Relaxed structures: P63/mmc Na3As(0001) on Pm-3m BaSnO3(100)

5 cells of Na3As(0001) on 6 of BaSnO3(100), with [1-100] along [010]; the film is strained by −1.2% and −5.0% in the plane and +0.8% along its normal. The learned potential PET-MAD placed the film on the substrate, for up to three pairs of terminations. DFT then relaxed up to 6 Å on each side of the interface, with the rest of the substrate held and the rest of the film rigid, and the same atoms of each slab alone.

The interface (25 As, 30 Ba, 75 Na, 90 O and 30 Sn atoms), relaxed in r2SCAN+rVV10:
250
Lattice="-8.2465 0 0 -4.1233 -12.3698 0 0 0 56" pbc="T T F"
O -10.311 -10.31 7.524
O -6.188 -10.31 7.524
O -6.188 -6.186 7.524
O -2.065 -6.186 7.524
O -6.188 -2.063 7.524
O -2.065 -2.063 7.524
Ba -8.245 -8.248 7.648
Ba -4.122 -8.248 7.648
Ba -8.245 -4.125 7.648
Ba -4.122 -4.125 7.648
Ba -8.245 -0.001 7.648
Ba -4.122 -0.001 7.648
Sn -10.309 -10.31 9.563
O -8.246 -10.31 9.584
Sn -6.186 -10.31 9.563
O -4.123 -10.31 9.584
O -10.308 -8.248 9.584
O -6.184 -8.248 9.584
O -8.246 -6.187 9.584
Sn -6.186 -6.187 9.563
O -4.123 -6.187 9.584
Sn -2.063 -6.187 9.563
O -6.184 -4.125 9.584
O -2.061 -4.125 9.584
O -8.246 -2.063 9.584
Sn -6.186 -2.064 9.563
O -4.123 -2.063 9.584
Sn -2.063 -2.064 9.563
O -6.184 -0.002 9.584
O -2.061 -0.002 9.584
O -10.309 -10.308 11.633
O -6.186 -10.308 11.633
O -6.186 -6.185 11.633
O -2.063 -6.185 11.633
O -6.186 -2.061 11.633
O -2.063 -2.061 11.633
Ba -8.249 -8.249 11.662
Ba -4.126 -8.249 11.662
Ba -8.249 -4.126 11.662
Ba -4.126 -4.126 11.662
Ba -4.126 -0.003 11.662
Ba -0.003 -0.003 11.662
Sn -10.308 -10.308 13.697
O -8.246 -10.308 13.697
Sn -6.185 -10.308 13.697
O -4.123 -10.308 13.697
O -10.308 -8.246 13.697
O -6.185 -8.246 13.697
O -8.246 -6.185 13.697
Sn -6.185 -6.185 13.697
O -4.123 -6.185 13.697
Sn -2.062 -6.185 13.697
O -6.185 -4.123 13.697
O -2.062 -4.123 13.697
O -8.246 -2.062 13.697
Sn -6.185 -2.062 13.697
O -4.123 -2.062 13.697
Sn -2.062 -2.062 13.697
O -6.185 0 13.697
O -2.062 0 13.697
O -10.308 -10.308 15.758
O -6.185 -10.308 15.758
Ba -8.246 -8.246 15.758
Ba -4.123 -8.246 15.758
O -6.185 -6.185 15.758
O -2.062 -6.185 15.758
Ba -8.246 -4.123 15.758
Ba -4.123 -4.123 15.758
O -6.185 -2.062 15.758
O -2.062 -2.062 15.758
Ba -4.123 0 15.758
Ba 0 0 15.758
Sn -10.308 -10.308 17.82
O -8.246 -10.308 17.82
Sn -6.185 -10.308 17.82
O -4.123 -10.308 17.82
O -10.308 -8.246 17.82
O -6.185 -8.246 17.82
O -8.246 -6.185 17.82
Sn -6.185 -6.185 17.82
O -4.123 -6.185 17.82
Sn -2.062 -6.185 17.82
O -6.185 -4.123 17.82
O -2.062 -4.123 17.82
O -8.246 -2.062 17.82
Sn -6.185 -2.062 17.82
O -4.123 -2.062 17.82
Sn -2.062 -2.062 17.82
O -6.185 0 17.82
O -2.062 0 17.82
O -10.308 -10.308 19.881
O -6.185 -10.308 19.881
Ba -8.246 -8.246 19.881
Ba -4.123 -8.246 19.881
O -6.185 -6.185 19.881
O -2.062 -6.185 19.881
Ba -8.246 -4.123 19.881
Ba -4.123 -4.123 19.881
O -6.185 -2.062 19.881
O -2.062 -2.062 19.881
Ba -4.123 0 19.881
Ba 0 0 19.881
O -6.186 -12.359 21.933
Sn -6.18 -10.3 21.916
O -4.112 -10.296 21.92
O -6.196 -8.245 21.884
Sn -6.186 -6.187 21.915
O -4.111 -6.196 21.935
O -6.182 -4.131 21.928
O -2.062 -4.119 21.943
O -8.246 -2.055 21.94
O -4.121 -2.063 21.944
O -6.184 -0.002 21.939
Sn -10.314 -10.317 21.965
O -8.257 -10.304 21.984
O -10.3 -8.245 21.975
O -8.259 -6.184 21.97
Sn -2.063 -6.173 21.965
Sn -6.186 -2.074 21.953
Sn -2.058 -2.049 21.953
O -6.096 -10.247 23.934
O -6.138 -6.241 23.931
Ba -8.306 -8.243 23.965
Ba -4.071 -8.234 23.956
Ba -8.286 -4.09 24.009
Ba -4.086 -4.086 23.968
O -6.186 -2.053 24.016
O -2.048 -2.061 24.024
Ba -8.213 -0.038 23.978
Ba -4.161 -0.033 23.966
O -10.382 -10.322 24.093
O -2.11 -6.173 24.099
O -6.163 -4.179 25.823
O -6.202 -12.294 25.855
Sn -6.179 -10.269 25.926
O -6.159 -8.233 25.912
Sn -6.197 -6.191 25.925
O -4.112 -2.039 26.026
O -8.202 -10.264 26.051
O -10.338 -8.255 26.081
O -8.204 -6.186 26.11
O -2.053 -4.067 26.073
O -8.234 -2.076 26.062
O -6.158 -0.06 26.053
Sn -10.313 -10.337 26.239
Sn -2.065 -6.161 26.249
Sn -6.167 -2.156 26.156
Sn -2.05 -1.973 26.162
O -4.212 -6.152 26.331
O -4.205 -10.357 26.391
Na -8.208 -12.284 27.225
Na -8.221 -8.237 27.297
Na -3.99 -3.984 27.287
Na -8.065 -0.186 27.344
Na -4.071 -8.237 27.385
Na -8.422 -4.056 27.53
Na -4.854 -10.713 28.947
As -10.25 -10.69 29.022
As -2.073 -5.998 29.008
Na -4.904 -5.88 29.007
As -6.129 -3.211 28.998
As -2.082 -1.066 28.973
As -6.256 -8.296 29.366
Na -4.887 -0.894 29.685
Na -9.007 -8.308 29.989
Na -7.636 -5.616 30.188
Na -3.082 -3.461 30.194
Na -7.455 -10.785 30.297
Na -7.847 -1.339 30.327
Na -3.605 -8.339 30.49
Na -10.42 -10.915 31.948
Na -6.093 -3.415 31.948
Na -2.11 -5.85 31.994
Na -2.122 -0.957 31.996
Na -6.245 -8.286 32.125
As -7.628 -10.839 33.475
Na -4.85 -10.838 33.475
Na -8.973 -8.364 33.475
As -3.505 -8.365 33.475
As -7.628 -5.891 33.475
Na -4.85 -5.89 33.475
Na -8.973 -3.416 33.475
As -3.505 -3.417 33.475
As -7.628 -0.943 33.475
Na -4.85 -0.942 33.475
Na -10.343 -10.838 34.99
Na -6.22 -8.364 34.99
Na -2.096 -5.89 34.99
Na -6.22 -3.416 34.99
Na -2.096 -0.942 34.99
Na -7.585 -10.839 36.457
Na -3.461 -8.365 36.457
Na -7.584 -5.891 36.457
Na -3.461 -3.417 36.457
Na -7.585 -0.943 36.457
As -10.297 -10.837 37.973
Na -4.83 -10.838 37.972
Na -8.954 -8.364 37.972
As -6.173 -8.363 37.973
Na -4.83 -5.89 37.972
As -2.05 -5.889 37.973
Na -8.954 -3.416 37.972
As -6.174 -3.415 37.973
Na -4.83 -0.942 37.972
As -2.05 -0.941 37.973
Na -7.584 -10.838 39.488
Na -3.461 -8.364 39.488
Na -7.585 -5.89 39.488
Na -3.461 -3.416 39.488
Na -7.584 -0.942 39.488
Na -10.343 -10.838 40.957
Na -6.22 -8.364 40.957
Na -2.097 -5.89 40.957
Na -6.22 -3.416 40.957
Na -2.097 -0.942 40.957
As -7.628 -10.839 42.472
Na -4.85 -10.838 42.472
Na -8.973 -8.364 42.472
As -3.505 -8.365 42.472
As -7.628 -5.891 42.472
Na -4.85 -5.89 42.472
Na -8.973 -3.416 42.472
As -3.505 -3.417 42.472
As -7.628 -0.943 42.472
Na -4.85 -0.942 42.472
Na -10.347 -10.839 43.987
Na -6.224 -8.365 43.987
Na -2.101 -5.891 43.987
Na -6.224 -3.417 43.987
Na -2.101 -0.943 43.987
Na -7.578 -10.843 45.437
Na -3.455 -8.369 45.437
Na -7.578 -5.895 45.437
Na -3.455 -3.421 45.437
Na -7.578 -0.947 45.437
Na -4.812 -10.838 46.923
Na -8.935 -8.364 46.923
Na -4.812 -5.89 46.923
Na -8.935 -3.416 46.923
Na -4.812 -0.942 46.923
As -10.282 -10.84 46.991
As -6.159 -8.366 46.991
As -2.036 -5.892 46.991
As -6.159 -3.418 46.991
As -2.036 -0.944 46.991
Na -7.578 -10.835 48.447
Na -3.454 -8.361 48.447
Na -7.578 -5.887 48.447
Na -3.455 -3.413 48.447
Na -7.578 -0.939 48.447

The strained slab of P63/mmc Na3As(0001) alone (25 As and 75 Na atoms), relaxed in r2SCAN+rVV10:
100
Lattice="-8.2465 0 0 -4.1233 -12.3698 0 0 0 34.56" pbc="T T F"
Na -7.727 -10.863 6.845
Na -7.731 -6.224 6.784
Na -3.617 -3.053 6.792
Na -3.244 -8.369 6.861
Na -7.353 -0.945 6.868
Na -4.806 -10.839 8.142
Na -4.801 -5.86 8.102
Na -8.931 -3.444 8.131
As -6.149 -8.364 8.272
As -2.013 -5.945 8.322
As -6.139 -3.371 8.327
As -2.032 -0.941 8.277
As -10.279 -10.845 8.351
Na -8.911 -8.403 8.728
Na -4.791 -0.914 8.79
Na -7.399 -10.831 9.846
Na -3.548 -8.351 9.825
Na -7.49 -5.767 9.789
Na -3.388 -3.572 9.792
Na -7.68 -0.941 9.829
Na -10.33 -10.835 11.297
Na -6.208 -8.309 11.302
Na -2.045 -5.93 11.298
Na -6.183 -3.381 11.302
Na -2.097 -1 11.305
As -7.616 -10.836 12.804
Na -4.838 -10.835 12.804
Na -8.961 -8.361 12.804
As -3.493 -8.362 12.804
As -7.616 -5.888 12.804
Na -4.838 -5.887 12.804
Na -8.961 -3.413 12.804
As -3.493 -3.414 12.804
As -7.616 -0.94 12.804
Na -4.838 -0.939 12.804
Na -10.331 -10.835 14.319
Na -6.207 -8.361 14.319
Na -2.084 -5.887 14.319
Na -6.207 -3.413 14.319
Na -2.084 -0.939 14.319
Na -7.572 -10.835 15.786
Na -3.449 -8.361 15.786
Na -7.572 -5.887 15.786
Na -3.449 -3.413 15.786
Na -7.572 -0.94 15.786
As -10.284 -10.834 17.302
Na -4.818 -10.834 17.301
Na -8.941 -8.36 17.301
As -6.161 -8.36 17.302
Na -4.818 -5.886 17.301
As -2.038 -5.886 17.302
Na -8.941 -3.413 17.301
As -6.161 -3.412 17.302
Na -4.818 -0.939 17.301
As -2.038 -0.938 17.302
Na -7.572 -10.835 18.818
Na -3.449 -8.361 18.818
Na -7.572 -5.887 18.818
Na -3.449 -3.413 18.818
Na -7.572 -0.939 18.818
Na -10.331 -10.835 20.287
Na -6.207 -8.361 20.287
Na -2.084 -5.887 20.287
Na -6.208 -3.413 20.287
Na -2.084 -0.939 20.287
As -7.616 -10.836 21.802
Na -4.838 -10.835 21.802
Na -8.961 -8.361 21.802
As -3.493 -8.362 21.802
As -7.616 -5.888 21.802
Na -4.838 -5.887 21.802
Na -8.961 -3.413 21.802
As -3.493 -3.414 21.802
As -7.616 -0.94 21.802
Na -4.838 -0.939 21.802
Na -10.335 -10.836 23.317
Na -6.212 -8.362 23.317
Na -2.088 -5.888 23.317
Na -6.212 -3.414 23.317
Na -2.088 -0.94 23.317
Na -7.566 -10.839 24.767
Na -3.442 -8.365 24.767
Na -7.566 -5.891 24.767
Na -3.442 -3.417 24.767
Na -7.566 -0.943 24.767
As -10.27 -10.837 26.32
Na -4.799 -10.834 26.252
Na -8.923 -8.36 26.252
As -6.147 -8.363 26.32
Na -4.799 -5.886 26.252
As -2.023 -5.889 26.32
Na -8.923 -3.412 26.252
As -6.147 -3.415 26.32
Na -4.799 -0.938 26.252
As -2.023 -0.941 26.32
Na -7.565 -10.832 27.776
Na -3.442 -8.357 27.776
Na -7.565 -5.884 27.776
Na -3.442 -3.41 27.776
Na -7.565 -0.936 27.776

The interface (25 As, 30 Ba, 75 Na, 90 O and 30 Sn atoms), relaxed in r2SCAN+rVV10:
250
Lattice="-8.2465 0 0 -4.1233 -12.3698 0 0 0 56" pbc="T T F"
Sn -10.31 -10.309 7.215
O -8.248 -10.311 7.197
Sn -6.187 -10.309 7.215
O -4.124 -10.311 7.197
O -10.306 -8.248 7.197
O -6.182 -8.248 7.197
O -8.248 -6.188 7.197
Sn -6.187 -6.186 7.215
O -4.124 -6.188 7.197
Sn -2.063 -6.186 7.215
O -6.182 -4.125 7.197
O -2.059 -4.125 7.197
O -8.248 -2.064 7.197
Sn -6.187 -2.063 7.215
O -4.124 -2.064 7.197
Sn -2.063 -2.063 7.215
O -6.182 -0.002 7.197
O -2.059 -0.002 7.197
O -10.308 -10.309 9.242
O -6.185 -10.309 9.242
Ba -8.248 -8.25 9.188
Ba -4.125 -8.25 9.188
O -6.185 -6.186 9.242
O -2.062 -6.186 9.242
Ba -8.248 -4.127 9.188
Ba -4.125 -4.127 9.188
O -6.185 -2.063 9.242
O -2.062 -2.063 9.242
Ba -4.125 -0.003 9.188
Ba -0.002 -0.003 9.188
Sn -10.307 -10.31 11.304
O -8.246 -10.309 11.298
Sn -6.184 -10.31 11.304
O -4.122 -10.309 11.298
O -10.306 -8.248 11.299
O -6.183 -8.248 11.299
Sn -10.307 -6.187 11.304
O -8.246 -6.185 11.298
Sn -6.184 -6.187 11.304
O -4.122 -6.185 11.298
O -6.183 -4.125 11.299
O -2.059 -4.125 11.299
O -8.246 -2.062 11.298
Sn -6.184 -2.063 11.304
O -4.122 -2.062 11.298
Sn -2.061 -2.063 11.304
O -6.183 -0.002 11.299
O -2.059 -0.002 11.299
O -10.308 -10.308 13.358
O -6.185 -10.308 13.358
Ba -8.246 -8.246 13.358
Ba -4.123 -8.246 13.358
O -6.185 -6.185 13.358
O -2.062 -6.185 13.358
Ba -8.246 -4.123 13.358
Ba -4.123 -4.123 13.358
O -6.185 -2.062 13.358
O -2.062 -2.062 13.358
Ba -4.123 0 13.358
Ba 0 0 13.358
Sn -10.308 -10.308 15.42
O -8.246 -10.308 15.42
Sn -6.185 -10.308 15.42
O -4.123 -10.308 15.42
O -10.308 -8.246 15.42
O -6.185 -8.246 15.42
O -8.246 -6.185 15.42
Sn -6.185 -6.185 15.42
O -4.123 -6.185 15.42
Sn -2.062 -6.185 15.42
O -6.185 -4.123 15.42
O -2.062 -4.123 15.42
O -8.246 -2.062 15.42
Sn -6.185 -2.062 15.42
O -4.123 -2.062 15.42
Sn -2.062 -2.062 15.42
O -6.185 0 15.42
O -2.062 0 15.42
O -10.308 -10.308 17.481
O -6.185 -10.308 17.481
Ba -8.246 -8.246 17.481
Ba -4.123 -8.246 17.481
O -6.185 -6.185 17.481
O -2.062 -6.185 17.481
Ba -8.246 -4.123 17.481
Ba -4.123 -4.123 17.481
O -6.185 -2.062 17.481
O -2.062 -2.062 17.481
Ba -4.123 0 17.481
Ba 0 0 17.481
Sn -10.308 -10.308 19.543
O -8.246 -10.308 19.543
Sn -6.185 -10.308 19.543
O -4.123 -10.308 19.543
O -10.308 -8.246 19.543
O -6.185 -8.246 19.543
O -8.246 -6.185 19.543
Sn -6.185 -6.185 19.543
O -4.123 -6.185 19.543
Sn -2.062 -6.185 19.543
O -6.185 -4.123 19.543
O -2.062 -4.123 19.543
O -8.246 -2.062 19.543
Sn -6.185 -2.062 19.543
O -4.123 -2.062 19.543
Sn -2.062 -2.062 19.543
O -6.185 0 19.543
O -2.062 0 19.543
Ba -4.127 -12.368 21.578
O -10.332 -10.308 21.606
O -6.168 -10.308 21.611
Ba -8.242 -8.246 21.571
Ba -4.127 -8.248 21.578
O -6.177 -6.192 21.603
O -2.064 -6.187 21.605
Ba -8.244 -4.123 21.574
Ba -4.121 -4.123 21.574
O -6.188 -2.059 21.605
O -2.054 -2.054 21.603
Ba -4.119 0 21.571
O -8.255 -10.308 23.608
O -8.243 -6.19 23.639
O -6.178 -4.133 23.649
O -2.055 -4.113 23.649
O -4.12 -2.056 23.639
O -6.166 -12.363 23.661
Sn -10.302 -10.308 23.664
Sn -6.202 -10.308 23.691
O -4.126 -10.308 23.715
O -6.166 -8.253 23.661
O -10.326 -8.242 23.675
Sn -10.301 -6.175 23.67
Sn -6.181 -6.194 23.668
O -4.116 -6.185 23.67
O -8.239 -2.062 23.67
Sn -6.178 -2.071 23.67
Sn -2.058 -2.052 23.668
O -6.203 -0.004 23.675
Ba -12.342 -12.314 25.614
Ba -4.095 -8.302 25.615
Ba -8.28 -8.214 25.58
Ba -4.095 -4.186 25.59
Ba -8.219 -4.061 25.59
Ba -4.157 -0.033 25.58
O -10.276 -10.308 25.709
O -6.261 -10.308 25.745
O -6.189 -6.2 25.702
O -10.289 -6.141 25.718
O -6.166 -2.106 25.718
O -2.066 -2.046 25.702
Na -6.133 -6.672 27.819
Na -2.009 -1.575 27.819
Na -10.034 -10.309 27.918
Na -10.02 -5.697 27.917
Na -5.897 -2.55 27.916
Na -6.696 -10.309 28.097
As -8.45 -7.886 29.225
As -4.327 -0.363 29.225
As -4.229 -10.31 29.4
As -4.316 -5.206 29.388
As -8.44 -3.044 29.388
Na -3.074 -7.81 29.601
Na -7.198 -0.44 29.602
Na -7.106 -5.412 30.036
Na -2.983 -2.838 30.035
Na -5.924 -12.303 30.696
Na -9.525 -10.309 30.737
Na -5.922 -8.314 30.695
Na -9.902 -5.358 30.88
Na -5.779 -2.891 30.88
Na -4.191 -10.309 32.33
Na -8.508 -7.835 32.339
Na -4.412 -5.489 32.325
Na -8.535 -2.76 32.325
Na -4.385 -0.414 32.339
As -9.892 -10.31 33.841
Na -7.113 -10.309 33.841
As -5.768 -7.837 33.841
Na -2.99 -7.836 33.841
As -9.892 -5.363 33.841
Na -7.113 -5.362 33.841
As -5.768 -2.889 33.841
Na -2.99 -2.888 33.841
Na -7.113 -0.414 33.841
As -1.645 -0.415 33.841
Na -4.36 -10.309 35.356
Na -8.483 -7.835 35.356
Na -4.36 -5.362 35.356
Na -8.483 -2.888 35.356
Na -4.36 -0.413 35.356
Na -9.848 -10.31 36.823
Na -5.724 -7.836 36.823
Na -9.848 -5.362 36.823
Na -5.724 -2.888 36.823
Na -1.601 -0.414 36.823
Na -7.094 -10.309 38.338
As -4.313 -10.308 38.339
As -8.437 -7.834 38.339
Na -2.97 -7.835 38.338
Na -7.094 -5.361 38.338
As -4.313 -5.36 38.339
As -8.437 -2.886 38.339
Na -2.97 -2.887 38.338
Na -7.094 -0.413 38.338
As -4.313 -0.412 38.339
Na -9.848 -10.309 39.854
Na -5.724 -7.835 39.854
Na -9.848 -5.361 39.854
Na -5.724 -2.887 39.854
Na -1.601 -0.413 39.854
Na -4.36 -10.309 41.323
Na -8.483 -7.835 41.323
Na -4.36 -5.361 41.323
Na -8.483 -2.887 41.323
Na -4.36 -0.413 41.323
As -9.892 -10.31 42.838
Na -7.113 -10.309 42.839
As -5.768 -7.837 42.838
Na -2.99 -7.836 42.839
As -9.892 -5.363 42.838
Na -7.113 -5.362 42.839
As -5.768 -2.889 42.838
Na -2.99 -2.888 42.839
Na -7.113 -0.414 42.839
As -1.645 -0.415 42.838
Na -4.364 -10.31 44.353
Na -8.487 -7.836 44.353
Na -4.364 -5.362 44.353
Na -8.487 -2.889 44.353
Na -4.364 -0.414 44.353
Na -9.841 -10.314 45.803
Na -5.718 -7.84 45.803
Na -9.841 -5.366 45.803
Na -5.718 -2.892 45.803
Na -1.595 -0.418 45.803
Na -7.075 -10.309 47.289
Na -2.952 -7.835 47.289
Na -7.075 -5.361 47.289
Na -2.952 -2.887 47.289
Na -7.075 -0.413 47.289
As -4.299 -10.311 47.357
As -8.422 -7.837 47.357
As -4.299 -5.364 47.357
As -8.422 -2.889 47.357
As -4.299 -0.416 47.357
Na -9.841 -10.306 48.813
Na -5.718 -7.832 48.813
Na -9.841 -5.358 48.813
Na -5.718 -2.884 48.813
Na -1.594 -0.41 48.813
